Relaxed point defects in V2O5 (P21/m)

Each is one defect in a periodic cell, named by the atoms that it adds and removes. Nearby atoms may have rearranged, and its site needn't be the most stable one. Unless it was free, the lattice is the bulk crystal's, which may come from another functional.

One V vacancy (O60V23, net moment 1 μB), relaxed in r2SCAN+rVV10:
83
Lattice="6.2269 3.5369 7.0227 6.2952 3.5369 -7.0627 12.5905 17.6843 -14.1254" pbc="T T T"
O 17.369 20.346 -18.954
V 17.733 20.33 -16.885
O 16.182 16.797 -16.364
O 20.639 22.075 -15.859
V 14.297 16.817 -15.621
O 18.709 20.311 -15.477
O 14.661 16.874 -14.105
O 16.925 18.551 -14.017
O 12.865 15.029 -12.677
O 19.268 18.518 -12.739
V 17.518 18.55 -12.566
O 11.011 13.236 -11.928
O 17.18 16.871 -11.91
O 17.202 20.254 -11.92
O 15.405 15.035 -11.752
O 21.662 22.133 -11.831
V 13.825 15.179 -11.169
O 13.534 13.235 -10.801
O 13.578 16.764 -10.771
O 19.854 20.31 -10.834
O 11.737 11.469 -10.31
O 11.768 15.005 -10.325
O 17.996 18.559 -10.337
V 17.652 20.32 -9.858
V 11.402 9.694 -9.803
V 11.427 13.235 -9.842
V 17.666 16.801 -9.847
O 16.145 16.77 -9.279
O 9.867 9.757 -9.244
O 14.262 14.985 -9.174
O 20.523 18.564 -9.179
O 20.509 22.096 -9.242
V 8.028 6.196 -8.582
V 14.254 13.216 -8.594
V 7.997 9.706 -8.527
V 14.287 16.784 -8.485
O 18.669 20.332 -8.471
O 12.402 13.226 -8.425
O 18.664 16.783 -8.444
O 8.414 6.181 -7.072
O 14.681 13.192 -7.091
O 10.584 7.921 -6.993
O 8.363 9.7 -7.011
O 10.484 11.518 -6.975
O 16.884 14.989 -6.996
O 14.667 16.62 -6.98
O 16.87 18.564 -7.019
O 6.604 7.874 -5.606
O 12.741 11.569 -5.634
V 10.984 7.929 -5.484
V 17.323 15.023 -5.496
V 17.324 18.548 -5.522
O 6.874 4.633 -5.433
V 10.793 11.499 -5.447
O 10.992 9.709 -4.921
O 4.72 6.17 -4.797
O 7.746 5.123 -4.714
O 9.126 7.949 -4.721
O 15.418 14.983 -4.685
V 13.685 11.501 -4.262
V 7.594 8.032 -4.162
V 13.903 15.02 -4.152
O 13.477 9.723 -3.785
O 7.235 6.164 -3.672
O 13.51 13.259 -3.724
O 11.675 7.924 -3.302
O 11.7 11.498 -3.3
O 5.263 4.405 -3.232
V 11.397 9.698 -2.817
O 9.864 9.701 -2.281
O 3.592 2.571 -2.238
O 9.84 6.172 -2.217
O 7.965 7.921 -2.161
O 14.241 11.482 -2.125
V 7.984 6.13 -1.427
O 6.112 6.174 -1.351
O 12.381 9.706 -1.416
O 8.354 6.34 0.078
O 10.766 7.961 0.186
O 6.534 4.351 1.421
V 10.732 7.956 1.751
O 8.965 7.948 2.228
V 7.546 4.412 2.828

One O vacancy (O59V24, charge +2), loosely relaxed in r2SCAN+rVV10:
83
Lattice="6.2269 3.5369 7.0227 6.2952 3.5369 -7.0627 0 10.6106 0" pbc="T T T"
O 6.516 4.423 -5.698
O 6.56 7.948 -5.709
O 6.529 11.508 -5.71
O 4.639 2.657 -4.951
O 4.667 9.719 -4.956
O 4.663 6.192 -4.938
V 7.493 4.423 -4.297
V 7.494 11.5 -4.267
V 7.513 7.961 -4.243
O 7.207 6.185 -3.783
O 7.161 9.727 -3.778
O 7.201 13.271 -3.787
O 5.381 11.5 -3.358
O 5.386 4.418 -3.348
O 5.389 7.953 -3.346
V 5.063 6.185 -2.869
V 5.076 9.726 -2.874
V 5.051 13.261 -2.875
O 3.494 2.641 -2.334
O 3.503 6.19 -2.329
O 3.507 9.726 -2.347
O 9.776 9.726 -2.282
O 9.794 6.261 -2.238
O 7.884 7.965 -2.161
O 7.886 11.494 -2.179
O 9.784 13.188 -2.24
O 7.939 15.029 -2.18
V 1.664 2.646 -1.541
V 1.701 6.177 -1.536
V 7.876 6.186 -1.545
V 1.715 9.743 -1.549
V 7.87 9.737 -1.546
V 7.862 13.265 -1.547
O 6.026 6.173 -1.431
O 6.004 9.75 -1.417
O 6.007 13.251 -1.426
O 4.227 7.906 -0.053
O 10.474 7.973 -0.058
O 10.517 11.478 -0.069
O 10.482 15.023 -0.07
O 2.119 2.601 -0.026
O 4.218 4.461 -0.047
O 2.083 6.191 -0.004
O 8.25 6.184 -0.006
O 2.153 9.786 -0.029
O 8.25 9.759 -0.009
O 8.237 13.246 -0.008
O 6.457 4.39 1.363
O 6.455 7.995 1.373
O 6.337 11.489 1.419
V 4.607 4.454 1.485
V 4.593 7.918 1.484
V 10.86 7.961 1.477
V 10.959 11.493 1.452
V 10.903 15.024 1.456
O 4.564 2.652 2.072
O 4.634 6.189 2.125
O 4.558 9.724 2.071
V 4.689 11.492 2.052
O 8.993 7.991 2.24
O 2.757 11.496 2.157
O 9.007 11.492 2.212
O 9.006 15.006 2.23
O 2.772 4.445 2.283
O 2.757 7.937 2.257
V 7.466 4.423 2.776
V 7.45 7.959 2.786
V 7.519 11.494 2.832
O 7.158 6.189 3.257
O 7.093 9.756 3.299
O 7.096 13.232 3.283
O 5.349 4.431 3.739
O 5.35 7.944 3.745
O 5.172 11.494 3.764
V 5.027 6.186 4.252
V 5.045 9.619 4.331
V 5.056 13.37 4.33
O 7.858 7.963 4.885
O 7.869 11.495 4.852
O 7.86 15.017 4.852
O 6.028 6.177 5.659
O 6.017 9.749 5.71
O 6.034 13.245 5.708

One O vacancy (O59V24, charge +1, atomic moments summing to 1 μB), loosely relaxed in r2SCAN+rVV10:
83
Lattice="6.2269 3.5369 7.0227 6.2952 3.5369 -7.0627 0 10.6106 0" pbc="T T T"
O 6.51 4.415 -5.693
O 6.552 7.945 -5.706
O 6.517 11.51 -5.705
O 4.68 9.716 -4.956
O 4.646 2.656 -4.944
O 4.678 6.19 -4.936
V 7.488 4.419 -4.297
V 7.49 11.496 -4.271
V 7.509 7.958 -4.25
O 7.214 6.183 -3.778
O 7.166 9.726 -3.772
O 7.206 13.268 -3.778
O 5.378 11.498 -3.351
O 5.391 4.417 -3.344
O 5.389 7.952 -3.339
V 5.067 6.184 -2.867
V 5.079 9.723 -2.872
V 5.055 13.259 -2.872
O 3.501 2.64 -2.324
O 3.508 6.186 -2.327
O 9.798 6.266 -2.251
O 3.513 9.726 -2.342
O 9.777 9.722 -2.293
O 9.785 13.182 -2.255
O 7.886 7.964 -2.16
O 7.89 11.491 -2.176
O 7.944 15.028 -2.178
V 7.887 6.184 -1.551
V 1.711 9.735 -1.55
V 7.877 9.734 -1.552
V 7.87 13.262 -1.553
V 1.657 2.644 -1.538
V 1.694 6.181 -1.538
O 6.036 6.172 -1.433
O 6.01 9.752 -1.416
O 6.015 13.247 -1.425
O 4.23 4.466 -0.059
O 4.239 7.905 -0.063
O 10.473 7.971 -0.058
O 10.519 11.473 -0.075
O 10.477 15.027 -0.069
O 2.108 2.598 -0.02
O 2.072 6.198 -0.004
O 8.266 6.183 -0.014
O 2.149 9.781 -0.029
O 8.262 9.752 -0.016
O 8.251 13.245 -0.016
O 6.472 4.407 1.378
O 6.471 7.972 1.389
O 6.366 11.484 1.444
V 4.601 4.452 1.481
V 4.592 7.925 1.481
V 10.842 7.96 1.482
V 10.939 11.491 1.452
V 10.883 15.025 1.463
O 4.594 2.665 2.046
O 4.649 6.188 2.141
O 4.59 9.703 2.06
V 4.67 11.494 2.056
O 9.01 7.992 2.248
O 2.757 11.49 2.164
O 9.029 11.489 2.202
O 9.02 14.998 2.237
O 2.765 4.445 2.278
O 2.749 7.931 2.255
V 7.47 4.417 2.781
V 7.456 7.959 2.795
V 7.525 11.491 2.814
O 7.168 6.187 3.277
O 7.097 9.746 3.312
O 7.098 13.236 3.3
O 5.357 4.426 3.745
O 5.359 7.943 3.754
O 5.156 11.496 3.768
V 5.029 6.183 4.234
V 5.05 9.621 4.312
V 5.066 13.365 4.321
O 7.863 7.96 4.902
O 7.877 11.494 4.86
O 7.868 15.015 4.868
O 6.024 6.173 5.653
O 6.011 9.754 5.703
O 6.029 13.241 5.712
